Relaxed structures from a DFT study of a (001) superlattice of anatase TiO2 and SiO2; 2 and 2 cation planes in turn, stress-free

They can include metastable forms, forms that only their symmetry keeps from distorting, and reference structures, such as a clean host or a free molecule. Many lattices were held, and may come from another functional. Learned potentials proposed many of the starting structures, and made any amorphous part.

A crystal, started in the anatase structure (TiSiO4), relaxed in PBEsol with the lattice free:
{"group": "P2_1/m", "cell": {"a": 3.597, "b": 3.535, "c": 9.344, "beta": 94.15}, "sites": [["O", "2e", 0.0143, 0.75, 0.0766], ["O", "2e", 0.0583, 0.25, 0.2979], ["O", "2e", 0.3616, 0.25, 0.5678], ["O", "2e", 0.4717, 0.75, 0.8505], ["Si", "2e", 0.021, 0.25, 0.1123], ["Ti", "2e", 0.4341, 0.75, 0.6359]]}

A crystal, started in the anatase structure (TiSiO4), relaxed in r2SCAN+rVV10 with the lattice free:
{"group": "P2_1/m", "cell": {"a": 3.592, "b": 3.519, "c": 9.322, "beta": 94.44}, "sites": [["O", "2e", 0.0154, 0.75, 0.0768], ["O", "2e", 0.0617, 0.25, 0.2967], ["O", "2e", 0.3564, 0.25, 0.5676], ["O", "2e", 0.4701, 0.75, 0.8523], ["Si", "2e", 0.0222, 0.25, 0.1117], ["Ti", "2e", 0.4302, 0.75, 0.637]]}

A crystal, started in the anatase structure (TiSiO4), relaxed in LDA with the lattice free:
{"group": "P2_1/m", "cell": {"a": 3.567, "b": 3.507, "c": 9.28, "beta": 94.27}, "sites": [["O", "2e", 0.0148, 0.75, 0.0769], ["O", "2e", 0.06, 0.25, 0.2985], ["O", "2e", 0.3567, 0.25, 0.5665], ["O", "2e", 0.4708, 0.75, 0.8502], ["Si", "2e", 0.0217, 0.25, 0.1126], ["Ti", "2e", 0.4318, 0.75, 0.635]]}
